Relaxed structures from a DFT study of a free-standing (011) film of 8 cation layers cut from polar orthorhombic (Pca21) HfO2; polar axis c, with 1 HF taken up on each face per 37 Å² cell

They can include metastable forms, forms that only their symmetry keeps from distorting, and reference structures, such as a clean host or a free molecule. Many lattices were held, and may come from another functional. Learned potentials proposed many of the starting structures, and made any amorphous part.

A film (2 F, 2 H, 16 Hf and 32 O atoms), relaxed in r2SCAN+rVV10:
52
Lattice="5.2247 0 0 0 7.1084 0 0 0 30.3" pbc="T T F"
F 5.175 6.676 7.009
H 3.075 4.42 8.192
O 4.108 1.718 8.744
Hf 0.184 0.093 8.838
O 1.421 1.754 8.772
O 3.613 4.506 8.985
O 0.997 5.199 9.113
Hf 0.181 3.304 9.279
O 4.003 6.846 10.345
Hf 2.843 1.621 10.392
O 1.387 0.084 10.655
Hf 2.448 5.369 10.661
O 1.703 3.348 10.847
O 4.43 2.873 10.945
O 3.81 5.096 12.235
Hf 5.046 7.001 12.346
O 3.3 1.045 12.435
O 1.226 5.374 12.404
Hf 0.183 3.558 12.616
O 0.743 1.568 12.937
O 4.085 3.31 14.095
Hf 2.486 1.708 14.245
O 1.513 3.583 14.222
Hf 2.823 5.196 14.17
O 4.547 6.438 14.251
O 1.9 6.873 14.711
O 3.793 1.527 15.841
O 1.195 1.794 15.992
Hf 5.068 3.373 16.074
O 3.352 4.644 16.073
Hf 0.145 7.087 16.067
O 0.742 5.117 16.449
O 4.012 6.856 17.608
O 1.39 0.028 17.812
Hf 2.762 1.613 17.753
Hf 2.416 5.298 17.795
O 4.511 2.795 17.919
O 1.828 3.325 18.223
O 3.831 5.021 19.282
O 1.236 5.344 19.62
Hf 5.004 6.935 19.573
O 3.296 1.048 19.658
Hf 0.15 3.474 19.783
O 0.732 1.517 20.129
Hf 2.805 5.09 21.087
O 3.899 3.276 21.157
Hf 2.442 1.766 21.433
O 1.439 3.553 21.437
O 4.407 6.319 21.368
O 1.821 6.772 21.889
H 0.863 6.642 22.069
F 2.87 1.747 23.291

A film (2 F, 2 H, 16 Hf and 32 O atoms), relaxed in r2SCAN+rVV10:
52
Lattice="5.2247 0 0 0 7.1084 0 0 0 30.6" pbc="T T F"
F 5.13 6.667 7.012
H 3.067 4.455 8.169
O 4.09 1.717 8.74
Hf 0.165 0.09 8.837
O 1.402 1.753 8.764
O 3.596 4.51 8.971
O 0.983 5.2 9.102
Hf 0.163 3.306 9.265
O 3.99 6.847 10.345
Hf 2.824 1.619 10.384
O 1.374 0.085 10.651
Hf 2.433 5.37 10.655
O 1.676 3.346 10.839
O 4.395 2.895 10.929
O 3.781 5.11 12.24
O 3.287 1.044 12.433
O 1.199 5.371 12.381
Hf 5.033 6.999 12.362
Hf 0.155 3.572 12.587
O 0.722 1.587 12.925
O 4.035 3.312 14.066
Hf 2.463 1.718 14.232
O 1.466 3.606 14.225
Hf 2.806 5.213 14.195
O 4.554 6.405 14.267
O 1.86 6.89 14.673
O 3.809 1.462 15.797
O 1.212 1.812 15.99
Hf 5.087 3.42 15.958
O 3.352 4.687 16.09
Hf 0.186 7.069 16.1
O 0.782 5.106 16.483
Hf 2.805 1.639 17.685
O 4.051 6.828 17.716
O 1.504 7.107 17.75
O 4.533 2.863 17.751
Hf 2.431 5.226 17.92
O 1.802 3.287 18.303
O 3.933 4.844 19.409
O 3.697 1.516 19.546
Hf 4.936 6.785 19.613
Hf 5.221 3.081 19.777
O 1.323 5.477 19.796
O 0.967 1.187 20.12
O 1.424 3.331 21.216
O 3.688 6.751 21.187
Hf 2.743 4.862 21.285
Hf 2.583 1.608 21.372
O 3.959 3.215 21.456
O 2.038 0.984 23.092
F 2.247 5.321 23.086
H 2.112 0.163 23.588

A film (2 F, 2 H, 16 Hf and 32 O atoms), relaxed in r2SCAN+rVV10:
52
Lattice="5.2247 0 0 0 7.1084 0 0 0 31" pbc="T T F"
H 4.685 7.088 6.98
O 5.123 6.634 7.7
Hf 0.187 0.106 9.543
O 1.444 1.758 9.497
O 4.129 1.752 9.454
F 3.624 4.459 9.865
O 0.97 5.213 9.867
Hf 0.217 3.304 10.015
O 3.981 6.844 11.031
Hf 2.861 1.617 11.109
O 1.379 0.105 11.401
Hf 2.433 5.386 11.402
O 1.73 3.352 11.568
O 4.479 2.814 11.682
O 3.827 5.09 12.947
O 1.241 5.375 13.135
Hf 5.054 7.006 13.061
O 3.306 1.028 13.16
Hf 0.196 3.551 13.346
O 0.751 1.56 13.688
O 4.098 3.306 14.819
O 1.53 3.581 14.946
Hf 2.844 5.192 14.894
Hf 2.5 1.701 14.973
O 4.57 6.428 14.971
O 1.924 6.866 15.449
O 3.812 1.522 16.566
O 1.212 1.789 16.719
Hf 5.085 3.367 16.802
O 3.368 4.638 16.798
Hf 0.162 7.081 16.791
O 0.756 5.111 17.179
O 4.028 6.849 18.332
O 1.406 0.023 18.538
Hf 2.778 1.607 18.478
Hf 2.432 5.293 18.52
O 4.528 2.789 18.646
O 1.845 3.319 18.949
O 3.849 5.015 20.007
O 1.254 5.339 20.345
Hf 5.021 6.929 20.298
O 3.313 1.041 20.383
Hf 0.168 3.468 20.509
O 0.749 1.512 20.855
Hf 2.823 5.084 21.813
O 3.917 3.269 21.883
O 4.425 6.313 22.094
Hf 2.458 1.76 22.158
O 1.456 3.547 22.161
O 1.84 6.765 22.614
H 0.882 6.635 22.794
F 2.875 1.746 24.02

A film (2 F, 2 H, 16 Hf and 32 O atoms), relaxed in r2SCAN+rVV10:
52
Lattice="5.2247 0 0 0 7.1084 0 0 0 30.1" pbc="T T F"
F 0.599 6.584 7.024
H 4.723 5.097 7.627
O 4.747 4.583 8.449
O 2.405 1.651 8.557
O 5.159 1.617 8.735
O 2.119 5.117 8.743
Hf 1.251 7.069 8.806
Hf 1.202 3.298 9.012
Hf 3.769 1.578 10.16
Hf 3.652 5.106 10.189
O 5.205 6.708 10.391
O 2.697 6.946 10.354
O 2.629 3.301 10.485
O 5.162 3.404 10.575
O 4.2 1.499 12.226
O 1.476 1.518 12.347
O 4.154 5.128 12.254
O 1.482 5.083 12.357
Hf 0.436 6.845 12.511
Hf 0.463 3.301 12.579
Hf 2.954 1.512 13.862
Hf 2.941 5.093 13.883
O 1.932 3.298 14.077
O 1.892 6.86 14.071
O 4.442 3.298 14.174
O 4.435 6.868 14.157
O 3.454 1.527 15.919
O 3.465 5.086 15.929
O 0.774 1.531 16.028
O 0.749 5.069 16
Hf 4.942 3.286 16.232
Hf 4.957 6.869 16.202
Hf 2.207 5.076 17.514
Hf 2.238 1.51 17.574
O 1.194 3.296 17.746
O 1.193 6.855 17.727
O 3.747 6.913 17.837
O 3.694 3.268 17.862
O 2.733 5.182 19.516
O 0.04 5.076 19.603
O 2.687 1.375 19.698
O 5.195 1.613 19.74
Hf 4.123 3.353 19.931
Hf 4.24 6.884 19.901
Hf 1.464 5.074 21.077
Hf 1.415 1.735 21.285
O 0.546 6.89 21.347
O 2.733 3.392 21.356
O 0.262 3.428 21.533
O 3.141 6.365 21.642
H 3.178 6.866 22.47
F 2.04 1.257 23.076
